Relaxed crystal structures

RbCuO (I4/mmm), relaxed in HSE06:
{"group": "I4/mmm", "cell": {"a": 9.583, "c": 5.837}, "sites": [["Rb", "8i", 0.3075, 0, 0], ["Cu", "8h", 0.3641, 0.3641, 0], ["O", "8j", 0.2304, 0.5, 0]]}
